Relaxed surfaces of BP (P63mc)

Miller indices refer to the conventional cell with roughly a = 3.2 Å, c = 5.3 Å. A slab's termination, or an adsorbate's site, needn't be the most stable one. Unless it was free, the lattice is the bulk crystal's, which may come from another functional.

A (10-13) slab (28 B and 28 P atoms), relaxed in r2SCAN+rVV10 with the first 24 atoms held:
56
Lattice="6.3744 0 0 1.5936 9.8256 0 0 0 22.9842" pbc="T T F"
B 1.594 5.046 9.792
B 4.781 5.046 9.792
P 3.187 8.437 9.973
P 6.374 8.437 9.973
B 1.594 9.571 10.039
B 4.781 9.571 10.039
P 1.594 3.136 10.221
P 4.781 3.136 10.221
B 3.187 2.719 11.277
B 6.374 2.719 11.277
P 1.594 6.111 11.459
P 4.781 6.111 11.459
B 3.187 7.244 11.525
B 6.374 7.244 11.525
P 3.187 0.81 11.707
P 6.374 0.81 11.707
B 1.594 0.393 12.763
B 4.781 0.393 12.763
P 3.187 3.785 12.945
P 6.374 3.785 12.945
B 1.594 4.918 13.011
B 4.781 4.918 13.011
P 3.187 8.31 13.193
P 6.374 8.31 13.193
P 1.596 3.213 6.809
P 4.778 3.202 6.834
P 1.589 7.681 7.095
P 4.786 7.683 7.096
B 5.511 9.391 7.263
B 7.238 9.39 7.263
B 3.187 4.128 7.377
B 6.374 4.113 7.373
B 3.187 7.432 8.226
B 6.374 7.356 8.243
P 3.238 0.933 8.455
P 6.324 0.932 8.455
B 1.594 2.015 8.451
B 4.781 2.116 8.566
P 3.188 5.494 8.732
P 6.373 5.458 8.75
B 1.593 7.86 14.287
B 4.781 7.931 14.25
P 4.78 1.498 14.411
P 1.594 1.557 14.49
B 3.216 2.64 14.522
B 6.346 2.64 14.522
P 1.594 5.931 14.741
P 4.781 6.066 14.681
B 3.25 5.278 15.468
B 6.313 5.278 15.468
B 1.594 0.064 15.633
B 4.781 0.051 15.62
P 1.595 8.915 16.04
P 4.779 8.914 16.05
P 3.616 3.629 16.252
P 5.945 3.629 16.252

A (10-12) slab (28 B and 28 P atoms), relaxed in r2SCAN+rVV10 with the first 18 atoms held:
56
Lattice="6.3744 0 0 0 7.6451 0 0 0 26.526" pbc="T T F"
P 0 2.37 11.431
P 3.187 2.37 11.431
B 1.594 6.653 11.912
B 4.781 6.653 11.912
P 0 5.528 12.068
P 3.187 5.528 12.068
B 1.594 2.166 12.549
B 4.781 2.166 12.549
P 1.594 0.377 13.341
P 4.781 0.377 13.341
B 0 4.66 13.822
B 3.187 4.66 13.822
P 1.594 3.535 13.977
P 4.781 3.535 13.977
B 0 0.173 14.458
B 3.187 0.173 14.458
P 0 6.029 15.25
P 3.187 6.029 15.25
B 3.925 0.24 7.314
B 5.637 0.24 7.314
P 3.197 6.176 7.453
P 6.365 6.176 7.453
P 3.252 1.859 8.14
P 6.31 1.859 8.14
B 1.594 2.756 8.34
B 4.781 2.913 8.402
B 1.594 6.147 8.601
B 4.781 6.132 8.659
P 1.594 4.329 9.488
P 4.781 4.379 9.565
B 3.189 0.978 10.034
B 6.373 0.978 10.034
P 1.594 7.485 10.099
P 4.781 7.492 10.149
B 0.012 4.165 10.647
B 3.176 4.165 10.647
B 1.594 2.679 15.723
B 4.781 2.668 15.742
P 0.007 1.552 15.873
P 3.181 1.552 15.873
B 1.594 5.81 16.324
B 4.781 5.816 16.405
P 1.594 4.054 17.142
P 4.781 3.974 17.238
B 0.05 0.705 17.626
B 3.138 0.705 17.626
P 1.594 7.197 17.71
P 4.781 7.307 17.804
B 0.051 3.779 18.32
B 3.136 3.779 18.32
P 0.457 1.991 19.054
P 2.73 1.991 19.054
B 1.594 6.043 19.21
B 4.781 6.053 19.214
P 0.001 5.187 19.797
P 3.186 5.187 19.797

A (10-14) slab (36 B and 36 P atoms), relaxed in r2SCAN+rVV10 with the first 28 atoms held:
72
Lattice="6.3744 0 0 0 12.2423 0 0 0 23.9748" pbc="T T F"
B 0 11.208 10
B 3.187 11.208 10
B 1.594 4.257 10.397
B 4.781 4.257 10.397
P 1.594 2.31 10.592
P 4.781 2.31 10.592
P 0 7.601 10.99
P 3.187 7.601 10.99
B 1.594 8.719 11.192
B 4.781 8.719 11.192
B 0 1.768 11.59
B 3.187 1.768 11.59
P 0 12.063 11.785
P 3.187 12.063 11.785
P 1.594 5.112 12.182
P 4.781 5.112 12.182
B 0 6.229 12.385
B 3.187 6.229 12.385
B 1.594 11.521 12.782
B 4.781 11.521 12.782
P 1.594 9.573 12.977
P 4.781 9.573 12.977
P 0 2.623 13.375
P 3.187 2.623 13.375
B 1.594 3.74 13.577
B 4.781 3.74 13.577
B 0 9.031 13.975
B 3.187 9.031 13.975
P 3.205 9.725 6.865
P 6.357 9.725 6.865
P 1.594 2.808 7.213
P 4.781 2.797 7.235
B 3.921 11.394 7.231
B 5.641 11.394 7.231
B 0 3.641 7.883
B 3.187 3.641 7.883
B 4.781 9.161 7.901
B 1.594 9.259 7.889
P 4.781 7.214 8.119
P 1.594 7.321 8.207
P 3.239 0.351 8.581
P 6.323 0.351 8.581
B 1.594 1.423 8.706
B 4.781 1.514 8.827
B 3.194 6.765 9.153
B 6.368 6.765 9.153
P 0.002 4.811 9.412
P 3.185 4.811 9.412
P 1.594 10.094 9.755
P 4.781 10.064 9.787
P 0.011 7.074 14.199
P 3.177 7.074 14.199
P 1.594 0.215 14.629
P 4.781 0.153 14.552
B 3.22 1.289 14.796
B 6.342 1.289 14.796
B 1.594 6.49 15.23
B 4.781 6.571 15.194
P 1.594 4.518 15.432
P 4.781 4.663 15.388
B 1.594 10.957 15.751
B 4.781 10.993 15.795
P 3.2 10.001 15.863
P 6.361 10.001 15.863
B 3.25 3.78 16.07
B 6.312 3.78 16.07
P 3.619 2.042 16.633
P 5.943 2.042 16.633
B 3.188 8.361 16.789
B 6.374 8.361 16.789
P 1.594 7.359 17.077
P 4.781 7.354 17.087

A (10-15) slab (44 B and 44 P atoms), relaxed in r2SCAN+rVV10 with the first 32 atoms held:
88
Lattice="6.3744 0 0 1.5936 14.7798 0 0 0 24.5051" pbc="T T F"
P 1.594 2.513 10.479
P 4.781 2.513 10.479
P 3.187 9.474 10.643
P 6.374 9.474 10.643
B 3.187 11.43 10.606
B 6.374 11.43 10.606
B 3.187 3.611 10.771
B 6.374 3.611 10.771
P 1.594 14.716 11.466
P 4.781 14.716 11.466
P 1.594 6.896 11.631
P 4.781 6.896 11.631
B 1.594 8.853 11.594
B 4.781 8.853 11.594
B 1.594 1.033 11.759
B 4.781 1.033 11.759
P 3.187 12.138 12.454
P 6.374 12.138 12.454
P 3.187 4.319 12.619
P 6.374 4.319 12.619
B 3.187 6.275 12.582
B 6.374 6.275 12.582
B 1.594 13.236 12.746
B 4.781 13.236 12.746
P 1.594 9.561 13.442
P 4.781 9.561 13.442
P 1.594 1.741 13.606
P 4.781 1.741 13.606
B 1.594 3.698 13.57
B 4.781 3.698 13.57
B 3.187 10.658 13.734
B 6.374 10.658 13.734
P 3.238 10.42 7.415
P 6.315 10.426 7.405
P 3.198 2.4 7.52
P 6.349 2.338 7.566
B 4.773 11.596 7.854
B 4.771 13.35 7.907
B 3.928 4.03 8.04
B 5.658 4.008 8.04
B 1.588 11.084 8.015
P 1.596 7.726 8.375
B 4.739 1.73 8.543
B 1.621 1.84 8.546
P 4.784 7.738 8.503
P 6.292 14.538 8.602
P 3.266 14.589 8.588
B 3.184 8.825 8.673
B 6.383 8.829 8.67
P 3.242 5.137 9.466
P 6.338 5.133 9.46
B 1.599 13.958 9.517
B 1.6 6.225 9.656
P 1.597 12.04 9.676
B 4.77 14.007 9.729
B 4.79 6.279 9.799
P 4.776 12.033 9.753
P 3.177 6.983 14.428
P 6.387 6.989 14.425
B 3.188 1.093 14.503
B 6.373 1.099 14.583
P 4.781 13.929 14.581
B 1.595 8.084 14.69
B 4.781 8.056 14.674
P 1.594 13.933 14.681
P 1.586 4.449 15.398
P 4.789 4.501 15.485
P 3.18 11.388 15.62
P 6.382 11.387 15.62
B 3.234 13.334 15.596
B 6.328 13.333 15.595
B 3.154 5.543 15.745
B 6.408 5.556 15.741
B 4.781 10.603 16.287
P 3.189 1.897 16.407
B 1.534 2.834 16.356
B 4.845 2.842 16.361
B 1.594 10.762 16.403
P 6.374 1.76 16.575
P 4.781 8.724 16.657
P 1.595 8.929 16.652
B 3.115 7.967 17.216
B 6.447 7.969 17.215
B 3.191 0.301 17.354
P 2.753 6.185 17.623
P 6.807 6.187 17.624
P 3.618 13.667 17.552
P 5.945 13.663 17.551

A (10-14) slab (36 B and 36 P atoms), relaxed in r2SCAN+rVV10 with the first 28 atoms held:
72
Lattice="3.1872 0 0 0 24.4846 0 0 0 24.3723" pbc="T T F"
B 1.594 4.257 10.397
B 1.594 16.499 10.397
P 1.594 2.31 10.592
P 1.594 14.552 10.592
P 0 7.601 10.99
P 0 19.844 10.99
B 1.594 8.719 11.192
B 1.594 20.961 11.192
B 0 1.768 11.59
B 0 14.01 11.59
P 0 12.063 11.785
P 0 24.305 11.785
P 1.594 5.112 12.182
P 1.594 17.354 12.182
B 0 6.229 12.385
B 0 18.472 12.385
B 1.594 11.521 12.782
B 1.594 23.763 12.782
P 1.594 9.573 12.977
P 1.594 21.816 12.977
P 0 2.623 13.375
P 0 14.865 13.375
B 1.594 3.74 13.577
B 1.594 15.982 13.577
B 0 9.031 13.975
B 0 21.274 13.975
P 0 7.084 14.169
P 0 19.326 14.169
P 0 21.819 6.739
P 0 10.444 7.149
P 1.594 2.81 7.24
P 1.594 14.964 7.283
B 0 23.492 7.332
B 0 3.662 7.897
B 0 15.824 7.911
B 1.594 21.442 7.94
B 1.594 9.554 7.995
P 1.594 7.534 8.107
P 1.594 19.446 8.068
P 0 0.339 8.625
P 0 12.352 8.562
B 1.594 13.515 8.686
B 1.594 1.471 8.752
B 0 6.908 9.079
B 0 19.032 9.152
P 0 4.879 9.382
P 0 17.065 9.394
P 1.594 22.307 9.77
P 1.594 10.106 9.879
B 0 23.419 10.026
B 0 11.183 10.096
P 1.594 12.41 14.476
P 1.594 0.189 14.581
B 0 13.486 14.659
B 0 1.298 14.803
B 1.594 6.54 15.181
B 1.594 18.713 15.213
P 1.594 4.599 15.406
P 1.594 16.694 15.468
B 1.594 23.203 15.745
P 0 10.213 15.896
P 0 22.236 15.871
B 0 3.76 16.061
B 1.594 11.33 16.085
B 0 15.902 16.202
P 0 2.014 16.675
B 0 8.527 16.702
P 0 14.011 16.651
B 1.594 12.92 16.803
B 0 20.589 16.786
P 1.594 7.513 16.942
P 1.594 19.586 17.053

A (10-16) slab (52 B and 52 P atoms), relaxed in r2SCAN+rVV10 with the first 38 atoms held:
104
Lattice="6.3744 0 0 0 17.3853 0 0 0 24.5562" pbc="T T F"
P 1.594 11.852 10.384
P 4.781 11.852 10.384
B 1.594 13.807 10.459
B 4.781 13.807 10.459
P 1.594 2.283 10.664
P 4.781 2.283 10.664
B 0 3.362 11.019
B 3.187 3.362 11.019
P 0 9.223 11.224
P 3.187 9.223 11.224
B 0 11.178 11.298
B 3.187 11.178 11.298
P 0 17.039 11.504
P 3.187 17.039 11.504
B 1.594 0.732 11.858
B 4.781 0.732 11.858
P 1.594 6.593 12.064
P 4.781 6.593 12.064
B 1.594 8.549 12.138
B 4.781 8.549 12.138
P 1.594 14.409 12.344
P 4.781 14.409 12.344
B 0 15.488 12.698
B 3.187 15.488 12.698
P 0 3.964 12.904
P 3.187 3.964 12.904
B 0 5.919 12.978
B 3.187 5.919 12.978
P 0 11.78 13.183
P 3.187 11.78 13.183
B 1.594 12.859 13.538
B 4.781 12.859 13.538
P 1.594 1.334 13.743
P 4.781 1.334 13.743
B 1.594 3.29 13.818
B 4.781 3.29 13.818
P 1.594 9.151 14.023
P 4.781 9.151 14.023
P 1.578 4.959 6.841
P 4.81 4.902 6.875
P 1.593 12.799 7.121
P 4.781 12.796 7.129
B 1.61 1.205 7.341
B 5.5 6.539 7.469
B 0.854 6.559 7.471
P 0.051 2.271 7.827
P 3.146 2.332 7.816
B 0.039 4.226 7.819
B 3.164 4.348 7.824
B 0.001 13.524 7.885
B 3.187 13.523 7.883
P 6.372 10.147 8.084
P 3.184 10.161 8.06
B 1.59 11.215 8.427
B 4.779 11.213 8.424
P 4.779 17.014 8.514
B 4.776 1.559 8.696
P 1.608 17.146 8.662
B 1.612 1.724 8.95
P 1.532 7.562 8.972
P 4.827 7.559 8.965
B 3.181 8.61 9.245
B 6.367 8.682 9.369
B 3.227 16.453 9.541
B 6.345 16.467 9.537
P 0.007 14.489 9.552
P 3.182 14.483 9.553
P 0.006 4.863 9.797
P 3.183 4.912 9.776
B 1.581 5.975 10.169
B 4.792 5.969 10.161
B 0 10.229 14.334
B 3.187 10.213 14.337
B 0 0.617 14.593
P 0 16.054 14.571
B 3.187 0.641 14.676
P 3.188 16.088 14.66
P 0 6.545 14.844
P 3.187 6.604 14.924
B 1.559 7.639 15.241
B 4.814 7.639 15.241
P 1.617 13.479 15.47
P 4.758 13.479 15.47
B 1.571 15.427 15.551
B 4.804 15.428 15.552
P 1.587 4.032 15.838
P 4.787 4.03 15.825
B 3.187 4.989 15.86
B 6.374 5.007 15.908
B 0 12.768 16.114
B 3.188 12.673 16.159
P 3.188 10.77 16.344
P 0 10.925 16.358
P 0.001 1.351 16.499
B 1.651 2.303 16.542
B 4.723 2.299 16.526
P 3.185 1.222 16.666
B 1.534 9.958 16.868
B 4.841 9.958 16.869
P 1.16 8.156 17.155
P 5.213 8.156 17.154
B 0.001 17.105 17.383
P 1.164 15.68 17.516
P 5.214 15.679 17.518

A (10-14) slab (36 B and 36 P atoms), relaxed in r2SCAN+rVV10 with the first 28 atoms held:
72
Lattice="6.3744 0 0 0 12.2423 0 0 0 24.3723" pbc="T T F"
B 0 6.746 10.203
B 3.187 6.746 10.203
P 0 4.799 10.397
P 3.187 4.799 10.397
P 1.594 10.091 10.795
P 4.781 10.091 10.795
B 0 11.208 10.998
B 3.187 11.208 10.998
B 1.594 4.257 11.395
B 4.781 4.257 11.395
P 1.594 2.31 11.59
P 4.781 2.31 11.59
P 0 7.601 11.987
P 3.187 7.601 11.987
B 1.594 8.719 12.19
B 4.781 8.719 12.19
B 0 1.768 12.588
B 3.187 1.768 12.588
P 0 12.063 12.782
P 3.187 12.063 12.782
P 1.594 5.112 13.18
P 4.781 5.112 13.18
B 0 6.229 13.383
B 3.187 6.229 13.383
B 1.594 11.521 13.78
B 4.781 11.521 13.78
P 1.594 9.573 13.975
P 4.781 9.573 13.975
P 1.592 0.642 6.956
P 0.003 5.251 7.073
P 3.185 5.251 7.073
B 1.594 6.09 7.712
B 4.781 6.101 7.707
P 0.02 9.867 7.869
P 3.166 9.866 7.866
B 0.446 11.74 8.006
B 2.741 11.74 8.007
P 4.782 2.719 8.259
P 1.594 2.666 8.386
B 3.207 3.833 8.533
B 6.355 3.833 8.534
B 1.593 9.285 8.918
B 4.78 9.378 8.929
P 1.594 7.312 9.2
P 4.78 7.357 9.185
P 3.191 0.361 9.663
P 6.371 0.362 9.665
B 4.781 1.481 9.772
B 1.594 1.456 9.888
P 0.002 2.637 14.338
P 3.189 2.666 14.281
B 1.58 3.736 14.478
B 4.797 3.735 14.48
B 0 8.998 15.022
B 3.187 9.007 15.009
P 0.001 6.992 15.288
P 3.184 7.029 15.255
P 1.62 0.374 15.642
P 4.753 0.375 15.644
B 0 1.415 15.86
B 3.186 1.56 15.864
B 4.754 6.195 15.943
B 1.619 6.199 15.958
P 1.608 4.34 16.417
P 4.76 4.334 16.413
B 1.61 10.966 16.531
B 4.764 10.967 16.531
B 3.182 3.161 16.618
P 3.187 9.936 16.798
P 0 9.977 16.779
B 6.373 3.475 17.057
P 0.001 1.869 17.877

A (31-41) slab (28 B and 28 P atoms), relaxed in r2SCAN+rVV10 with the first 22 atoms held:
56
Lattice="6.175 0 0 0.4173 9.9452 0 0 0 23.8992" pbc="T T F"
B 5.15 6.046 9.977
P 2.112 9.905 10.134
P 0.669 7.027 10.26
B 4.53 1.601 10.608
B 3.504 8.668 10.735
P 6.225 2.582 10.892
P 5.199 9.649 11.018
B 2.885 4.224 11.366
B 1.442 1.346 11.492
P 4.579 5.205 11.649
P 3.137 2.327 11.776
B 1.239 6.846 12.124
B 5.972 3.968 12.25
P 2.934 7.827 12.407
P 1.492 4.949 12.533
B 5.769 9.469 12.881
B 4.327 6.591 13.007
P 0.872 0.505 13.165
P 6.022 7.572 13.291
B 3.707 2.146 13.639
B 2.682 9.213 13.765
P 5.402 3.127 13.922
P 3.07 9.185 7.032
P 1.242 6.477 7.171
B 1.449 8.341 7.176
B 5.518 6.39 7.473
B 4.513 7.868 7.686
P 0.889 1.969 7.807
B 5.499 1.026 7.912
P 6.051 9.085 7.946
B 2.31 0.702 8.394
P 5.343 4.688 8.564
P 3.932 1.758 8.689
B 3.768 3.653 8.661
B 0.616 3.412 9.139
B 2.037 6.304 9.05
P 3.751 7.269 9.379
P 2.258 4.42 9.463
B 0.436 8.926 9.865
P 3.944 0.242 14.048
B 2.068 4.791 14.416
B 0.611 1.895 14.515
P 3.776 5.698 14.746
P 2.293 2.906 14.829
B 0.389 7.348 15.161
B 5.267 4.462 15.326
P 2.01 8.391 15.48
P 0.74 5.488 15.662
B 3.598 7.322 15.771
B 4.464 0.028 15.933
P 6.01 1.209 16.202
P 5.169 8.089 16.322
B 3.271 2.466 16.426
B 1.43 0.121 16.486
P 4.925 3.258 16.897
P 3.046 0.733 17.123

A (10-15) slab (22 B and 22 P atoms), relaxed in r2SCAN+rVV10 with the first 20 atoms held:
44
Lattice="3.1872 0 0 1.5936 14.7798 0 0 0 25.6206" pbc="T T F"
P 3.187 12.138 10.606
B 3.187 6.275 10.734
P 3.187 4.319 10.771
B 1.594 13.236 10.899
P 1.594 9.561 11.594
B 1.594 3.698 11.722
P 1.594 1.741 11.759
B 3.187 10.658 11.886
P 3.187 6.984 12.582
B 3.187 1.121 12.71
P 1.594 13.944 12.746
B 1.594 8.081 12.874
P 1.594 4.406 13.57
P 3.187 11.366 13.734
B 3.187 13.323 13.697
B 3.187 5.503 13.862
P 3.187 1.829 14.557
P 1.594 8.789 14.722
B 1.594 10.745 14.685
B 1.594 2.926 14.85
P 1.594 0.488 6.975
P 1.594 12.345 7.726
B 1.594 14.358 7.786
P 1.594 2.31 8.514
B 3.187 11.607 8.595
P 3.187 9.625 8.846
B 3.187 3.202 9.108
P 1.594 6.854 9.694
B 1.594 8.879 9.672
P 1.594 14.723 9.687
B 1.594 0.992 10.021
B 3.187 8.089 15.684
P 3.187 14.27 15.718
P 3.187 6.056 15.769
B 3.187 0.601 16.041
P 1.594 11.617 16.617
B 3.187 12.623 16.615
P 1.594 3.301 16.799
B 1.594 5.373 16.754
B 3.187 2.167 16.868
P 3.187 9.03 17.574
B 1.594 10.024 17.612
B 3.187 7.309 18.329
P 1.594 6.295 18.542

A (0001) slab (6 B and 6 P atoms), relaxed in r2SCAN+rVV10 with the first 4 atoms held:
12
Lattice="3.1872 0 0 -1.5936 2.7602 0 0 0 27.528" pbc="T T F"
P 1.594 0.92 12.109
B 0 1.84 12.775
P 0 1.84 14.753
B 1.594 0.92 15.419
P 1.594 0.92 6.873
B 0 1.84 7.43
P 0 1.84 9.467
B 1.594 0.92 10.125
P 1.594 0.92 17.412
B 0 1.84 18.046
P 0 1.84 20.149
B 1.594 0.92 20.499

A (10-16) slab (26 B and 26 P atoms), relaxed in r2SCAN+rVV10 with the first 23 atoms held:
52
Lattice="3.1872 0 0 0 17.3853 0 0 0 26.03" pbc="T T F"
B 0 15.488 10.813
P 0 3.964 11.019
B 0 5.919 11.093
P 0 11.78 11.298
B 1.594 12.859 11.653
P 1.594 1.334 11.858
B 1.594 3.29 11.933
P 1.594 9.151 12.138
B 0 10.23 12.492
P 0 16.09 12.698
B 0 0.66 12.772
P 0 6.521 12.978
B 1.594 7.6 13.332
P 1.594 13.461 13.538
B 1.594 15.416 13.612
P 1.594 3.892 13.818
B 0 4.971 14.172
P 0 10.832 14.377
B 0 12.787 14.452
P 0 1.262 14.657
B 1.594 2.341 15.011
P 1.594 8.202 15.217
B 1.594 10.158 15.291
P 1.594 0.388 7.012
P 0 14.817 7.608
B 0 16.815 7.763
B 1.594 14.023 8.411
P 1.594 12.028 8.481
P 1.594 2.096 8.656
B 0 2.952 9.294
B 0 11.282 9.313
P 0 9.302 9.38
P 0 17.049 9.692
B 1.594 0.69 10.081
P 1.594 6.542 10.1
B 1.594 8.537 10.173
P 1.594 14.418 10.437
P 1.594 16.249 15.698
P 0 5.413 16.104
B 0 7.442 16.127
B 0 17.341 16.074
P 0 13.537 16.394
B 1.594 14.544 16.483
B 0 1.474 16.986
P 1.594 2.608 16.979
B 1.594 4.678 17.051
P 1.594 10.941 17.301
B 0 11.924 17.351
P 0 8.281 18.052
B 1.594 9.271 18.135
B 0 6.523 18.721
P 1.594 5.5 18.888

A (21-32) slab (22 B and 22 P atoms), relaxed in r2SCAN+rVV10 with the first 16 atoms held:
44
Lattice="6.175 0 0 -2.8849 7.7643 0 0 0 23.9125" pbc="T T F"
P -0.669 6.825 10.055
B 0.203 3.185 10.299
P 2.418 6.171 10.702
B 3.29 2.531 10.946
P 4.683 3.903 11.025
B 5.555 0.263 11.27
P 1.596 3.249 11.672
B -0.417 7.373 11.917
P 3.861 0.981 11.996
B 1.848 5.104 12.24
P 0.773 0.327 12.643
B -1.239 4.45 12.887
P 0.153 5.823 12.966
B 1.025 2.182 13.211
P 3.241 5.169 13.613
B 4.113 1.528 13.858
P -0.63 2.05 6.786
P 1.229 0.483 6.979
B 3.419 6.723 7.412
B -0.535 3.753 7.628
P 1.633 7.123 7.776
P 3.996 4.889 7.998
B 2.596 3.645 8.327
B 4.719 1.217 8.373
P 0.867 4.285 8.787
B 1.595 0.637 8.971
P 3.05 1.953 9.049
B 1.025 6.127 9.331
P -0.063 1.329 9.756
B 4.124 5.448 9.984
P -0.673 2.912 13.979
B 3.516 7.008 14.127
P 2.452 2.319 14.58
B 0.455 6.287 14.821
P 1.801 7.678 14.858
B 2.628 4.156 15.192
P -1.127 7.132 15.524
B 1.636 1.222 15.878
B -0.482 3.506 15.868
P 0.961 4.825 16.01
B 2.84 7.716 16.477
P 3.965 4.325 16.625
B 3.796 6.242 16.588
P 0.177 1.763 16.871
